Relaxed surfaces of ZnMgIrSnSbO8 (P212121)

Miller indices refer to the conventional cell with roughly a = 8.6 Å, b = 8.6 Å, c = 8.6 Å. A slab's termination, or an adsorbate's site, needn't be the most stable one. Unless it was free, the lattice is the bulk crystal's, which may come from another functional.

A (110) slab with OH added as an adsorbate (HIr8Mg8O65Sb8Sn8Zn8), relaxed in HSE06+D4 with the first 54 atoms held:
106
Lattice="8.5734 0 0 0 12.2034 0 0 0 26.5341" pbc="T T F"
Sb 5.226 0.338 5.695
O 7.555 6.144 6.068
O 7.465 9.284 6.096
O 3.438 11.997 6.058
O 7.38 12.134 6.133
Sb 7.497 7.725 7.179
Mg 2.1 0.073 7.363
O 5.309 1.487 7.419
Sn 7.406 4.638 7.4
Ir 7.556 10.805 7.404
O 5.535 10.992 7.354
O 0.84 4.419 7.496
O 5.361 4.696 7.502
O 0.939 7.619 7.527
O 5.503 7.68 7.523
O 1.144 1.718 7.649
O 0.997 10.689 7.615
Mg 1.92 5.986 7.678
Zn 4.614 9.37 7.767
Zn 4.459 3.09 7.858
O 7.357 6.295 8.768
Sn 1.242 9.145 8.845
O 7.679 9.147 8.758
O 7.57 3.23 8.878
Ir 5.3 6.216 8.937
Sn 5.519 0.168 9.01
Ir 0.989 3.046 8.951
O 3.285 5.977 8.997
O 3.228 9.296 9.045
O 7.504 12.071 8.965
O 3.395 0.125 9.206
O 3.05 3.075 9.213
Mg 6.432 9.255 10.338
O 5.303 10.828 10.321
O 1.259 1.641 10.415
O 5.22 1.727 10.363
O 1.029 4.61 10.396
Zn 0.124 0.053 10.45
Mg 6.428 3.297 10.48
O 5.161 4.896 10.538
Zn 8.449 6.152 10.453
O 5.415 7.585 10.48
O 0.954 7.834 10.511
Ir 3.283 10.745 10.52
Sn 2.998 4.786 10.606
O 1.221 10.536 10.562
Sb 3.235 1.615 10.672
O 3.159 0.102 11.882
O 3.332 3.146 11.903
O 7.64 9.396 11.907
O 7.315 6.141 12.041
Sb 5.338 6.397 12.011
Sb 1.052 9.089 12.023
O 3.028 9.345 11.993
O 7.433 3.145 12.13
O 3.364 6.105 12.077
O 7.6 0.142 12.164
Sb 7.46 1.68 13.395
O 5.482 4.937 13.428
Sn 7.324 10.708 13.4
Ir 7.535 4.719 13.479
O 5.242 7.623 13.505
O 1.114 7.875 13.503
O 0.911 10.59 13.464
Mg 2.163 12.187 13.543
O 5.497 1.593 13.594
Zn 4.443 3.204 13.614
Mg 2.158 6.226 13.619
Zn 4.104 9.269 13.564
O 0.891 1.487 13.765
O 0.957 4.717 13.786
O 5.408 10.671 13.955
O 7.671 3.154 14.749
O 7.276 0.196 14.827
O 7.467 6.137 14.946
Sn 1.171 3.112 14.985
O 3.15 3.497 15.034
Ir 1.043 9.262 15.044
O 7.625 9.501 14.965
Ir 5.211 0.209 15.121
Sn 5.508 6.33 15.143
O 3.308 12.166 15.12
O 3.341 6.284 15.219
O 3.066 9.16 15.224
Mg 6.004 9.584 15.952
Zn 0.196 0.149 16.148
Zn 0.346 6.123 16.136
O 5.332 1.594 16.287
O 5.274 4.826 16.392
O 1.228 7.779 16.428
O 5.194 7.877 16.382
O 1.121 10.766 16.406
O 0.841 1.868 16.586
Ir 3.327 4.671 16.612
O 5.076 11.109 16.624
O 1.221 4.442 16.737
Sb 3.2 7.82 16.735
Sn 3.078 11.024 16.934
Mg 5.736 3.16 17.289
O 3.691 3.307 17.758
O 3.164 6.206 17.784
O 3.222 9.284 17.937
H 3.261 1.005 18.057
O 7.429 3.29 18.127
O 2.71 0.235 18.238
Sb 0.689 3.025 18.227
